Relaxed point defects in SnMgAu2O4 (C2/c)

Each is one defect in a periodic cell, named by the atoms that it adds and removes. Nearby atoms may have rearranged, and its site needn't be the most stable one. Unless it was free, the lattice is the bulk crystal's, which may come from another functional.

O in place of one Mg atom (Au20Mg9O41Sn10, charge -4), loosely relaxed in r2SCAN:
80
Lattice="7.9905 3.1667 -5.2206 6.4288 -9.5001 0.028 -3.3054 3.1667 -10.5251" pbc="T T T"
Au 7.468 2.358 -14.424
Mg 4.276 3.972 -14.421
Au 7.356 -0.853 -14.27
O 9.529 -3.889 -13.855
O 9.071 -1.122 -13.349
O 4.742 -2.33 -12.375
O 4.716 0.779 -12.378
O 4.759 4.02 -12.366
Sn 9.955 -3.904 -11.863
Au 0.422 3.941 -11.909
Au 6.698 0.836 -11.75
Mg 3.538 2.454 -11.779
Au 6.665 -2.396 -11.692
Sn 3.458 -0.869 -11.724
Mg 9.874 -0.721 -11.634
O 2.246 0.802 -11.207
O 2.346 4.04 -11.211
O 8.655 -2.44 -11.063
O 8.644 0.872 -11.112
O 4.463 -4.973 -10.138
O 2.826 -3.007 -9.95
O 10.441 -3.873 -9.75
O 4.088 -0.495 -9.829
O -2.284 1.986 -9.784
O 3.98 2.425 -9.752
Au 6.093 -4.28 -9.27
Sn 2.695 -4.779 -9.177
Au 5.991 -0.742 -9.159
Sn 2.744 0.872 -9.163
Au -0.382 2.224 -9.159
Mg 9.221 -5.527 -9.148
Sn 9.175 -2.32 -9.083
Mg 9.122 0.804 -9.099
Au 5.946 2.412 -9.128
O 1.574 2.432 -8.552
O 7.974 -3.919 -8.521
O 7.925 -0.805 -8.525
O 1.403 -0.555 -8.546
O 7.924 2.422 -8.503
O 9.629 -5.481 -7.08
O 3.188 -5.437 -7.129
O 3.222 0.763 -7.116
O 9.51 -2.377 -7.017
O 3.152 -2.432 -6.913
Au 11.519 -2.323 -6.706
Sn 1.954 -0.878 -6.62
Au -1.265 0.82 -6.573
Au 5.166 -5.506 -6.545
Au 11.599 -5.524 -6.487
Sn 8.333 -4.01 -6.492
Au 5.114 -2.37 -6.513
Mg 8.341 -0.699 -6.504
Au 5.213 0.808 -6.535
Mg 1.992 2.414 -6.536
O 7.104 -2.384 -5.964
O 0.737 0.767 -5.988
O 13.567 -5.565 -5.895
O 7.132 -5.549 -5.926
O 7.151 0.848 -5.941
O 8.854 -7.124 -4.497
O 8.767 -3.927 -4.488
O 8.811 -0.854 -4.5
O 2.416 -0.772 -4.55
O 2.366 -3.948 -4.438
Sn 1.2 0.81 -3.957
Au 4.45 -7.145 -3.947
Au 10.844 -7.095 -3.905
Mg 7.542 -5.577 -3.857
Au 4.371 -3.885 -3.948
Sn 7.563 -2.293 -3.89
Au 4.403 -0.764 -3.919
O 6.373 -3.834 -3.402
O 6.41 -7.207 -3.343
O 6.365 -0.75 -3.284
O 1.77 0.665 -2.022
O 1.611 -2.35 -1.904
O 5.468 -5.437 -1.67
Au 3.565 -2.364 -1.302
Mg 6.734 -6.982 -1.173
Sn 0.5 -0.749 -1.143

O in place of one Mg atom (Au20Mg9O41Sn10, charge -3, atomic moments summing to 0.9 μB), loosely relaxed in r2SCAN:
80
Lattice="7.9905 3.1667 -5.2206 6.4288 -9.5001 0.028 -3.3054 3.1667 -10.5251" pbc="T T T"
Au 7.453 2.41 -14.426
Mg 4.271 3.965 -14.429
Au 7.411 -0.88 -14.3
O 9.513 -3.922 -13.837
O 9.158 -1.207 -13.462
O 4.743 -2.308 -12.365
O 4.735 0.824 -12.406
O 4.745 4.005 -12.38
Au 0.376 3.933 -11.899
Sn 9.944 -3.945 -11.811
Sn 3.497 -0.789 -11.779
Au 6.721 0.841 -11.787
Mg 3.515 2.459 -11.789
Au 6.684 -2.372 -11.718
O 2.245 0.84 -11.231
O 8.663 0.847 -11.158
O 2.312 4.026 -11.207
O 8.675 -2.439 -11.088
O 4.533 -4.757 -10.155
O 4.058 -0.521 -9.842
O -2.478 2.288 -9.754
O 3.95 2.42 -9.757
O 10.443 -3.89 -9.734
O 3.055 -3.327 -9.694
Au 6.154 -4.174 -9.254
Sn 2.737 -5.255 -9.178
Au 5.979 -0.738 -9.18
Sn 2.715 0.865 -9.18
Au -0.481 2.321 -9.168
Au 5.914 2.407 -9.162
Mg 9.193 -5.542 -9.14
Sn 9.19 -2.306 -9.105
Mg 9.134 0.791 -9.145
O 1.397 -0.584 -8.56
O 1.51 2.412 -8.578
O 7.9 2.409 -8.554
O 8.019 -3.907 -8.505
O 7.926 -0.8 -8.55
O 3.219 -5.528 -7.117
O 9.623 -5.504 -7.082
O 3.196 0.781 -7.131
O 9.546 -2.359 -7.042
O 3.173 -2.392 -6.899
Sn 1.949 -0.863 -6.616
Au -1.282 0.821 -6.575
Au 5.186 0.805 -6.551
Mg 1.96 2.416 -6.55
Au 5.198 -5.522 -6.527
Au 11.591 -5.527 -6.508
Sn 8.377 -4 -6.483
Mg 1.925 -3.892 -6.513
Au 5.13 -2.363 -6.516
Mg 8.334 -0.721 -6.53
O 7.124 -2.387 -5.964
O 0.714 0.777 -5.983
O 7.137 0.825 -5.956
O 13.572 -5.578 -5.935
O 7.155 -5.524 -5.912
O 8.838 -7.123 -4.496
O 2.385 -3.949 -4.481
O 8.795 -3.893 -4.473
O 2.392 -0.752 -4.539
O 8.798 -0.794 -4.511
Sn 1.172 0.835 -3.953
Au 4.446 -7.115 -3.91
Au 10.818 -7.112 -3.899
Mg 7.581 -5.568 -3.855
Au 4.373 -3.899 -3.943
Sn 7.565 -2.278 -3.909
Au 4.384 -0.759 -3.928
O 6.372 -3.854 -3.371
O 6.401 -7.158 -3.301
O 6.349 -0.758 -3.305
O 1.713 0.659 -2.004
O 1.6 -2.356 -1.9
Au 3.543 -5.443 -1.412
O 5.49 -5.411 -1.263
Au 3.562 -2.337 -1.302
Sn 0.429 -0.8 -1.25
Mg 6.756 -6.974 -1.137

O in place of one Au atom (Au19Mg10O41Sn10, charge -1), loosely relaxed in r2SCAN:
80
Lattice="7.9905 3.1667 -5.2206 6.4288 -9.5001 0.028 -3.3054 3.1667 -10.5251" pbc="T T T"
Au 7.523 -0.78 -14.426
Au 7.475 2.388 -14.433
Mg 4.284 3.923 -14.437
O 9.462 -3.963 -13.865
O 9.481 -0.78 -13.848
O 4.724 -2.357 -12.407
O 4.748 0.755 -12.395
O 4.742 3.968 -12.416
Sn 9.975 -3.975 -11.803
Au 6.682 -2.378 -11.799
Sn 3.502 -0.837 -11.815
Au 6.751 0.78 -11.79
Mg 3.513 2.429 -11.818
Au 0.331 3.966 -11.819
Au 6.701 3.985 -11.816
O 2.277 -2.35 -11.221
O 8.661 -2.41 -11.184
O 2.266 0.766 -11.238
O 8.717 0.795 -11.191
O 2.299 4.003 -11.231
O 3.958 -3.974 -9.782
O 3.963 -0.749 -9.77
O -2.448 2.401 -9.793
O 3.954 2.36 -9.787
O 10.392 -3.921 -9.734
Mg 9.158 -5.566 -9.169
Au 5.907 -3.973 -9.157
Mg 2.728 -2.413 -9.193
Sn 9.15 -2.326 -9.168
Au 5.961 -0.792 -9.159
Sn 2.722 0.849 -9.191
Mg 9.16 0.751 -9.159
Au -0.469 2.401 -9.166
Au 5.92 2.387 -9.191
Sn 2.747 -5.495 -9.141
O 7.91 -3.927 -8.579
O 1.484 -0.751 -8.611
O 7.926 -0.809 -8.56
O 1.501 2.366 -8.597
O 7.915 2.408 -8.575
O 3.12 -5.571 -7.154
O 3.179 -2.351 -7.165
O 9.602 -5.525 -7.123
O 9.611 -2.406 -7.116
O 3.183 0.758 -7.146
Mg 1.984 -3.951 -6.574
Au 5.137 -2.41 -6.562
Sn 1.945 -0.851 -6.566
Mg 1.941 2.395 -6.575
Au 11.571 -5.544 -6.522
Sn 8.371 -3.999 -6.546
Mg 8.371 -0.752 -6.538
Au 5.185 0.788 -6.547
Sn 8.38 2.335 -6.522
O 5.755 -5.547 -6.362
O 7.131 -2.409 -5.958
O 0.707 0.75 -5.985
O 13.568 -5.576 -5.905
O 7.186 -5.546 -5.918
O 7.15 0.81 -5.948
O 8.814 -7.142 -4.506
O 2.395 -3.979 -4.528
O 8.828 -3.933 -4.491
O 2.402 -0.758 -4.52
O 8.817 -0.816 -4.51
Au 4.362 -3.978 -3.964
Au 4.404 -7.106 -3.94
Au 10.78 -7.137 -3.92
Mg 7.57 -5.586 -3.895
Sn 7.589 -2.333 -3.916
Au 4.402 -0.802 -3.926
Sn 1.158 0.841 -3.938
O 6.359 -7.152 -3.307
O 6.349 -3.93 -3.336
O 6.365 -0.82 -3.321
O 1.612 -2.351 -1.908
O 1.634 0.759 -1.895
Mg 6.808 -7.095 -1.275
Au 3.622 -5.538 -1.304
Au 3.575 -2.369 -1.315

O in place of one Sn atom (Au20Mg10O41Sn9, charge -2), loosely relaxed in r2SCAN:
80
Lattice="7.9905 3.1667 -5.2206 6.4288 -9.5001 0.028 -3.3054 3.1667 -10.5251" pbc="T T T"
Au 7.659 -0.906 -14.523
Au 7.492 2.364 -14.43
Mg 4.298 4.009 -14.436
O 9.39 -4.104 -13.774
O 9.645 -0.781 -13.83
O 4.707 -2.395 -12.372
O 4.788 0.735 -12.383
O 4.772 3.944 -12.388
Sn 9.966 -3.969 -11.866
Au 6.672 -2.395 -11.773
Sn 3.514 -0.838 -11.824
Au 6.799 0.74 -11.821
Mg 3.52 2.442 -11.818
Au 6.718 3.938 -11.805
Au 0.342 3.979 -11.8
O 8.658 -2.383 -11.202
O 2.259 -2.324 -11.211
O 2.275 0.759 -11.241
O 8.764 0.767 -11.23
O 2.299 3.987 -11.198
O -2.355 2.218 -9.852
O 3.795 -3.948 -9.758
O 3.975 -0.74 -9.776
O 3.98 2.352 -9.784
O 10.347 -3.958 -9.693
Mg 9.146 -5.565 -9.172
O 2.702 -4.845 -9.199
Sn 9.141 -2.351 -9.182
Mg 2.731 -2.301 -9.187
Au 5.968 -0.81 -9.168
Sn 2.732 0.869 -9.194
Au -0.454 2.324 -9.239
Au 5.965 2.355 -9.211
Au 5.775 -4.083 -9.057
Au 12.363 -3.955 -9.146
Mg 9.156 0.754 -9.144
O 7.846 -3.931 -8.567
O 7.919 -0.833 -8.569
O 1.496 -0.741 -8.601
O 1.504 2.363 -8.589
O 7.964 2.369 -8.636
O 3.211 -2.327 -7.169
O 3.196 0.761 -7.153
O 9.586 -5.536 -7.131
O 9.605 -2.417 -7.122
O 3.215 -5.575 -6.729
Au 11.57 -5.579 -6.637
Au 5.167 -2.367 -6.553
Mg 1.953 2.408 -6.556
Mg 2.093 -3.974 -6.523
Sn 8.379 -4.017 -6.543
Sn 1.966 -0.835 -6.547
Mg 8.391 -0.734 -6.539
Au 5.191 0.779 -6.545
Sn 8.361 2.361 -6.454
Au 5.187 -5.571 -6.425
O 13.544 -5.585 -6.351
O 0.725 0.749 -5.985
O 7.135 0.769 -5.961
O 7.175 -5.531 -5.938
O 7.152 -2.423 -5.943
O 8.835 -7.161 -4.508
O 2.387 -3.958 -4.455
O 8.89 -3.943 -4.49
O 2.442 -0.762 -4.526
O 8.849 -0.833 -4.514
Au 10.79 -7.176 -3.857
Mg 7.632 -5.594 -3.914
Au 4.364 -3.951 -3.896
Sn 7.64 -2.332 -3.908
Au 4.437 -0.81 -3.916
Sn 1.168 0.831 -3.915
O 6.368 -7.112 -3.391
O 6.388 -3.935 -3.339
O 6.397 -0.847 -3.313
O 1.605 -2.344 -1.931
O 1.664 0.785 -1.897
Mg 6.678 -7.145 -1.321
Au 3.603 -5.537 -1.293
Au 3.563 -2.368 -1.327

O in place of one Sn atom (Au20Mg10O41Sn9, charge -4), loosely relaxed in r2SCAN:
80
Lattice="7.9905 3.1667 -5.2206 6.4288 -9.5001 0.028 -3.3054 3.1667 -10.5251" pbc="T T T"
Au 7.31 -0.6 -14.394
Au 7.462 2.43 -14.448
Mg 4.314 3.955 -14.447
O 10.004 -1.26 -13.844
O 2.946 5.258 -13.805
O 9.041 -0.124 -13.615
O 4.76 -2.324 -12.528
O 4.745 0.724 -12.397
O 4.787 3.891 -12.401
Sn 9.988 -4.001 -11.899
Au 6.716 -2.365 -11.876
Sn 3.529 -0.897 -11.794
Mg 3.525 2.402 -11.817
Au 0.392 3.921 -11.809
Au 6.732 3.914 -11.809
Au 6.739 0.785 -11.726
O 2.278 -2.387 -11.227
O 8.693 -2.423 -11.22
O 2.279 0.734 -11.243
O 2.347 3.958 -11.183
O 8.696 0.835 -11.108
O 4.277 -3.653 -10.054
O 3.973 -0.742 -9.761
O -2.318 2.148 -9.832
O 3.998 2.325 -9.783
O 10.405 -3.973 -9.704
Au 6.037 -3.886 -9.287
Mg 9.225 -5.587 -9.166
Mg 2.853 -2.685 -9.207
Sn 9.196 -2.357 -9.208
Au 5.976 -0.816 -9.164
Sn 2.738 0.836 -9.191
Au -0.414 2.333 -9.221
Au 5.971 2.341 -9.179
Mg 9.16 0.751 -9.135
O 7.984 -3.969 -8.586
O 7.949 -0.86 -8.573
O 1.456 -0.655 -8.597
O 1.555 2.383 -8.589
O 7.964 2.372 -8.587
O 3.191 -2.358 -7.163
O 9.652 -5.544 -7.106
O 9.627 -2.423 -7.125
O 3.205 0.738 -7.14
O 3.269 -5.652 -6.742
Mg 2.065 -4.043 -6.654
Au 11.639 -5.573 -6.56
Sn 8.387 -4.036 -6.578
Au 5.146 -2.408 -6.585
Sn 1.929 -0.882 -6.594
Mg 8.388 -0.754 -6.551
Mg 2.001 2.384 -6.564
Au 5.222 -5.633 -6.455
Au 5.197 0.763 -6.545
Sn 8.386 2.368 -6.419
O 13.608 -5.561 -6.196
O 7.2 -5.575 -5.994
O 7.135 -2.437 -5.992
O 0.735 0.748 -5.986
O 7.148 0.763 -5.975
O 8.835 -7.169 -4.521
O 2.386 -3.955 -4.527
O 8.721 -3.994 -4.539
O 8.8 -0.876 -4.528
O 2.439 -0.776 -4.549
Mg 7.571 -5.619 -3.959
Au 4.409 -7.159 -3.91
Au 10.79 -7.207 -3.874
Au 4.338 -3.957 -3.926
Sn 7.563 -2.362 -3.924
Au 4.415 -0.819 -3.931
Sn 1.19 0.802 -3.928
O 6.394 -7.159 -3.358
O 6.322 -3.947 -3.326
O 6.367 -0.864 -3.315
O 1.611 -2.363 -1.925
O 1.718 0.723 -1.931
Mg 6.832 -7.167 -1.264
Au 3.631 -5.57 -1.289
Au 3.572 -2.397 -1.322

O in place of one Sn atom (Au20Mg10O41Sn9, charge -3, atomic moments summing to 1 μB), loosely relaxed in r2SCAN:
80
Lattice="7.9905 3.1667 -5.2206 6.4288 -9.5001 0.028 -3.3054 3.1667 -10.5251" pbc="T T T"
Au 7.332 -0.622 -14.405
Au 7.465 2.417 -14.444
Mg 4.313 3.955 -14.446
O 2.95 5.279 -13.809
O 9.081 -0.169 -13.656
O 4.758 -2.334 -12.5
O 4.752 0.725 -12.399
O 4.784 3.898 -12.397
Sn 9.985 -3.998 -11.898
Au 6.712 -2.372 -11.871
Sn 3.522 -0.884 -11.803
Mg 3.524 2.404 -11.817
Au 0.379 3.926 -11.806
Au 6.729 3.915 -11.808
Au 6.749 0.78 -11.745
O 2.279 -2.379 -11.225
O 8.689 -2.413 -11.225
O 2.274 0.735 -11.241
O 2.332 3.963 -11.189
O 8.71 0.815 -11.132
O 4.248 -3.705 -10.02
O 3.975 -0.748 -9.765
O -2.314 2.145 -9.832
O 3.997 2.324 -9.782
O 10.403 -3.971 -9.71
Au 6.032 -3.883 -9.305
Mg 9.217 -5.587 -9.17
Mg 2.874 -2.619 -9.205
Sn 9.198 -2.353 -9.204
Au 5.98 -0.806 -9.171
Sn 2.736 0.836 -9.191
Au -0.416 2.312 -9.223
Au 5.968 2.338 -9.181
Mg 9.157 0.752 -9.137
O 2.056 -4.438 -8.642
O 7.971 -3.96 -8.596
O 7.947 -0.857 -8.577
O 1.462 -0.673 -8.598
O 1.545 2.377 -8.59
O 7.957 2.375 -8.587
O 3.197 -2.353 -7.164
O 9.648 -5.541 -7.111
O 9.629 -2.426 -7.124
O 3.205 0.739 -7.141
O 3.266 -5.641 -6.751
Au 11.633 -5.573 -6.575
Mg 2.077 -4.024 -6.631
Sn 8.383 -4.034 -6.58
Au 5.151 -2.406 -6.585
Sn 1.934 -0.875 -6.587
Mg 8.391 -0.752 -6.551
Mg 1.998 2.384 -6.562
Au 5.196 0.761 -6.544
Au 5.215 -5.64 -6.443
Sn 8.381 2.367 -6.418
O 13.593 -5.565 -6.191
O 7.195 -5.573 -5.989
O 7.134 -2.439 -5.99
O 0.731 0.747 -5.981
O 7.145 0.763 -5.971
O 8.841 -7.17 -4.512
O 2.395 -3.955 -4.518
O 8.733 -3.989 -4.534
O 8.807 -0.877 -4.525
O 2.434 -0.775 -4.544
Au 4.406 -7.154 -3.912
Au 10.795 -7.212 -3.869
Mg 7.581 -5.62 -3.949
Au 4.345 -3.959 -3.921
Sn 7.563 -2.357 -3.925
Au 4.412 -0.823 -3.926
Sn 1.186 0.806 -3.923
O 6.385 -7.154 -3.358
O 6.328 -3.95 -3.33
O 6.363 -0.861 -3.313
O 1.61 -2.358 -1.926
O 1.711 0.731 -1.923
Mg 6.81 -7.166 -1.263
Au 3.629 -5.571 -1.287
Au 3.568 -2.395 -1.32

Mg in place of one O atom (Au20Mg11O39Sn10, charge +2), relaxed in r2SCAN:
80
Lattice="7.9905 3.1667 -5.2206 6.4288 -9.5001 0.028 -3.3054 3.1667 -10.5251" pbc="T T T"
Au 7.557 -0.849 -14.616
Mg 4.315 3.884 -14.46
Au 7.521 2.342 -14.423
O 9.528 -0.863 -13.859
O 9.554 -3.901 -13.785
O 4.742 -2.408 -12.414
O 4.739 0.752 -12.384
O 4.779 3.849 -12.427
Mg 8.562 -0.793 -12.175
Sn 10.066 -4.073 -11.764
Au 6.661 -2.595 -11.773
Sn 3.548 -0.877 -11.792
Mg 3.474 2.367 -11.824
Au 0.362 3.922 -11.835
Au 6.727 3.893 -11.815
Au 6.66 0.95 -11.705
O 8.724 -2.497 -11.201
O 2.283 -2.376 -11.216
O 2.276 0.719 -11.217
O 8.673 0.872 -11.173
O 2.324 3.97 -11.231
O 3.998 -3.961 -9.793
O 4.018 -0.774 -9.766
O -2.389 2.338 -9.845
O 3.988 2.339 -9.785
O 10.434 -3.954 -9.708
Mg 9.179 -5.61 -9.158
Sn 2.866 -5.531 -9.158
Au 5.932 -3.982 -9.163
Mg 2.749 -2.424 -9.198
Au 6.029 -0.787 -9.229
Sn 2.768 0.826 -9.183
Au -0.408 2.325 -9.248
Au 5.934 2.382 -9.156
Sn 9.189 -2.369 -9.143
O 7.92 -3.952 -8.611
O 1.52 -0.79 -8.6
O 7.977 -0.826 -8.612
O 1.516 2.33 -8.612
O 7.937 2.406 -8.59
O 3.271 -2.282 -7.176
O 9.629 -5.542 -7.135
O 9.632 -2.469 -7.118
O 3.212 0.769 -7.14
Au 4.589 -6.008 -6.988
Au 5.301 -2.108 -6.681
Sn 8.31 -4.08 -6.557
Sn 1.974 -0.818 -6.565
Sn 8.391 2.306 -6.558
Mg 1.914 2.431 -6.566
Au 11.589 -5.578 -6.522
Au 11.618 -2.429 -6.505
Mg 8.452 -0.775 -6.537
Au 5.206 0.834 -6.537
Mg 3.553 -3.87 -6.077
O 7.053 -5.544 -6.005
O 7.201 -2.374 -5.975
O 0.718 0.75 -5.981
O 7.168 0.787 -5.959
O 13.594 -5.605 -5.886
O 8.864 -7.157 -4.504
O 2.47 -4 -4.453
O 8.833 -3.95 -4.514
O 2.437 -0.786 -4.533
O 8.877 -0.831 -4.499
Mg 7.561 -5.606 -3.977
Au 4.438 -7.144 -3.934
Au 10.839 -7.124 -3.889
Mg 1.198 -2.413 -3.932
Sn 7.636 -2.338 -3.92
Au 4.427 -0.817 -3.943
Sn 1.21 0.835 -3.935
Au 4.394 -3.978 -3.656
O 6.374 -7.172 -3.329
O 6.405 -3.943 -3.302
O 6.376 -0.841 -3.346
O 1.649 -2.371 -1.921
O 1.663 0.736 -1.895
Mg 6.795 -7.119 -1.301
Au 3.589 -2.383 -1.278

Mg in place of one Au atom (Au19Mg11O40Sn10, charge +1), relaxed in r2SCAN:
80
Lattice="7.9905 3.1667 -5.2206 6.4288 -9.5001 0.028 -3.3054 3.1667 -10.5251" pbc="T T T"
Au 7.532 -0.794 -14.415
Au 7.486 2.375 -14.432
Mg 4.295 3.919 -14.437
O 9.487 -3.921 -13.826
O 9.498 -0.82 -13.805
O 4.743 -2.358 -12.409
O 4.756 0.753 -12.39
O 4.757 3.984 -12.401
Sn 9.95 -3.998 -11.789
Au 6.706 -2.378 -11.808
Sn 3.514 -0.844 -11.809
Au 6.755 0.792 -11.797
Mg 3.511 2.412 -11.81
Au 0.328 3.968 -11.823
O 2.282 -2.362 -11.218
O 8.708 -2.408 -11.204
O 2.264 0.753 -11.231
O 8.716 0.81 -11.19
O 2.288 3.988 -11.221
O 3.973 -3.98 -9.764
O 3.976 -0.761 -9.764
O -2.439 2.412 -9.787
O 3.959 2.355 -9.776
O 10.417 -3.919 -9.739
Mg 9.163 -5.58 -9.162
Sn 2.741 -5.496 -9.167
Au 5.917 -3.974 -9.15
Mg 2.728 -2.414 -9.186
Sn 9.16 -2.329 -9.154
Au 5.975 -0.787 -9.172
Sn 2.733 0.837 -9.185
Mg 9.163 0.759 -9.159
Au -0.464 2.394 -9.172
Au 5.924 2.38 -9.183
O 7.911 -3.93 -8.584
O 1.488 -0.76 -8.603
O 7.937 -0.81 -8.569
O 1.489 2.356 -8.593
O 7.918 2.414 -8.579
O 3.191 -2.366 -7.151
O 3.29 -5.6 -7.121
O 9.605 -5.524 -7.128
O 9.619 -2.422 -7.113
O 3.193 0.758 -7.14
Mg 1.949 -3.929 -6.566
Au 5.145 -2.411 -6.559
Sn 1.954 -0.841 -6.563
Au -1.283 0.829 -6.588
Mg 1.938 2.423 -6.561
Mg 5.177 -5.546 -6.483
Au 11.572 -5.537 -6.529
Sn 8.364 -4.023 -6.532
Mg 8.385 -0.755 -6.535
Au 5.192 0.793 -6.544
Sn 8.38 2.328 -6.535
O 7.06 -5.505 -5.987
O 7.127 -2.415 -5.956
O 0.7 0.764 -5.984
O 13.569 -5.574 -5.914
O 7.152 0.813 -5.94
O 8.822 -7.136 -4.511
O 2.418 -3.986 -4.535
O 8.832 -3.931 -4.492
O 2.417 -0.754 -4.521
O 8.831 -0.815 -4.505
Au 4.421 -7.101 -3.954
Au 4.374 -3.972 -3.967
Au 10.792 -7.114 -3.914
Mg 7.601 -5.575 -3.923
Sn 7.599 -2.326 -3.906
Au 4.414 -0.786 -3.924
Sn 1.175 0.842 -3.938
O 6.36 -7.139 -3.333
O 6.343 -3.928 -3.337
O 6.369 -0.81 -3.316
O 1.628 -2.351 -1.906
O 1.633 0.765 -1.893
Mg 6.818 -7.089 -1.285
Au 3.626 -5.553 -1.297
Au 3.584 -2.376 -1.312

Au in place of one O atom (Au21Mg10O39Sn10, charge +1), loosely relaxed in r2SCAN:
80
Lattice="7.9905 3.1667 -5.2206 6.4288 -9.5001 0.028 -3.3054 3.1667 -10.5251" pbc="T T T"
Sn 10.683 -2.345 -14.438
Au 7.502 -0.787 -14.413
Mg 4.347 3.928 -14.421
O 9.465 -3.945 -13.827
O 9.483 -0.796 -13.797
O 4.701 -2.36 -12.434
O 4.783 0.744 -12.41
O 4.8 3.964 -12.382
Sn 3.5 -0.822 -11.857
Sn 9.923 -4.08 -11.775
Au 6.632 -2.43 -11.805
Mg 9.468 -0.839 -11.778
Au 6.798 0.831 -11.807
Mg 3.556 2.395 -11.806
Au 0.303 3.944 -11.822
O 2.245 -2.345 -11.295
O 8.61 -2.521 -11.184
O 2.266 0.754 -11.236
O 8.784 0.899 -11.204
O 2.264 3.925 -11.221
O 3.914 -3.984 -9.832
O 3.975 -0.774 -9.807
O -2.452 2.433 -9.809
O 3.977 2.363 -9.798
O 10.367 -3.943 -9.733
Mg 2.65 -2.419 -9.338
Mg 9.139 -5.59 -9.154
Au 5.869 -3.965 -9.199
Au 12.367 -3.984 -9.153
Au -0.429 -0.8 -9.154
Au 5.959 -0.805 -9.186
Sn 2.746 0.848 -9.195
Mg 9.164 0.758 -9.155
Au -0.459 2.382 -9.232
Au 5.94 2.382 -9.222
Sn 9.121 -2.355 -9.135
O 7.851 -3.929 -8.58
O 7.904 -0.804 -8.575
O 1.485 2.353 -8.626
O 7.922 2.409 -8.591
O 1.618 -0.814 -8.543
O 3.181 -5.696 -7.182
O 3.241 0.975 -7.181
O 9.575 -5.456 -7.132
O 9.593 -2.409 -7.116
Au 4.029 -3.499 -6.915
Au 11.578 -2.366 -6.55
Au -1.194 0.703 -6.592
Au 5.218 1.247 -6.561
Mg 1.945 2.425 -6.573
Au 5.212 -5.859 -6.545
Au 11.536 -5.43 -6.541
Sn 8.291 -3.98 -6.527
Sn 2.286 -0.894 -6.509
Mg 8.384 -0.743 -6.521
Au 5.034 -1.301 -6.425
O 0.832 0.674 -6.017
O 7.136 -5.567 -5.937
O 13.534 -5.557 -5.949
O 7.146 -2.359 -5.943
O 7.15 0.89 -5.93
O 2.332 -4.021 -4.561
O 8.83 -7.131 -4.494
O 8.816 -3.942 -4.489
O 8.885 -0.786 -4.483
O 2.453 -0.757 -4.397
Au 4.317 -3.972 -3.973
Sn 1.166 0.841 -3.973
Au 10.773 -7.125 -3.875
Mg 7.577 -5.582 -3.924
Sn 7.612 -2.305 -3.934
Au 4.428 -0.788 -3.748
O 6.34 -7.159 -3.36
O 6.32 -3.896 -3.363
O 6.41 -0.783 -3.284
O 1.621 -2.362 -1.904
O 1.616 0.79 -1.905
Mg 6.777 -7.088 -1.343
Au 3.576 -2.404 -1.299
Sn 0.42 -0.814 -1.332

Au in place of one O atom (Au21Mg10O39Sn10, charge -1), loosely relaxed in r2SCAN:
80
Lattice="7.9905 3.1667 -5.2206 6.4288 -9.5001 0.028 -3.3054 3.1667 -10.5251" pbc="T T T"
Mg 4.239 3.951 -14.454
Au 7.57 -0.687 -14.366
O 9.449 -3.924 -13.882
O 9.526 -0.657 -13.804
O 4.735 -2.329 -12.408
O 4.746 0.804 -12.401
O 4.679 3.921 -12.433
Sn 9.914 -3.999 -11.814
Au 6.667 -2.365 -11.78
Sn 3.514 -0.788 -11.849
Mg 9.832 -0.79 -11.755
Au 6.732 0.736 -11.778
Mg 3.434 2.43 -11.849
Au 6.647 3.552 -11.821
Au 0.272 3.993 -11.803
O 2.291 -2.311 -11.275
O 2.245 0.795 -11.259
O 8.625 -2.411 -11.176
O 8.685 0.804 -11.19
O 2.236 4.007 -11.235
O 3.941 -3.924 -9.818
O 10.39 -3.897 -9.767
O 3.951 -0.699 -9.805
O 3.937 2.404 -9.836
O -2.492 2.454 -9.793
Mg 2.682 -2.33 -9.301
Au -0.5 -0.69 -9.259
Mg 9.152 -5.527 -9.181
Sn 2.713 -5.424 -9.164
Au 5.93 -3.895 -9.213
Sn 9.126 -2.303 -9.157
Sn 2.706 0.909 -9.201
Au 5.875 2.4 -9.178
Au -0.482 2.454 -9.241
Au 5.923 -0.771 -9.132
Mg 9.119 0.776 -9.149
O 1.478 -0.695 -8.668
O 7.95 -3.896 -8.573
O 1.47 2.437 -8.632
O 7.858 2.434 -8.557
O 7.885 -0.788 -8.547
O 2.985 -5.527 -7.163
O 9.687 -5.473 -7.192
O 3.18 0.965 -7.191
O 9.685 -2.336 -7.143
Au 4.075 -2.199 -6.888
Au 5.111 -6.557 -6.57
Sn 1.993 -0.822 -6.558
Au 5.15 0.865 -6.578
Mg 1.959 2.47 -6.577
Au 11.602 -5.494 -6.544
Sn 8.521 -3.949 -6.497
Mg 8.357 -0.718 -6.528
Sn 8.34 2.354 -6.522
Au 5.668 -4.065 -6.409
O 0.692 0.674 -5.982
O 7.102 0.837 -5.952
O 7.357 -5.483 -5.868
O 13.558 -5.522 -5.907
O 7.288 -2.343 -5.939
O 8.824 -7.17 -4.49
O 2.349 -3.955 -4.521
O 8.832 -0.707 -4.481
O 8.912 -3.873 -4.412
O 2.351 -0.751 -4.401
Au 10.775 -7.151 -3.92
Au 4.388 -7.101 -3.914
Mg 7.65 -5.556 -3.9
Au 4.33 -3.919 -3.923
Sn 7.617 -2.273 -3.939
Au 4.359 -0.792 -3.912
Sn 1.135 0.85 -3.933
O 6.321 -0.8 -3.354
O 6.356 -7.119 -3.312
O 6.364 -3.885 -3.341
O 1.585 -2.324 -1.895
O 1.59 0.786 -1.873
Mg 6.814 -7.057 -1.296
Au 3.659 -5.478 -1.344
Au 3.553 -2.34 -1.32
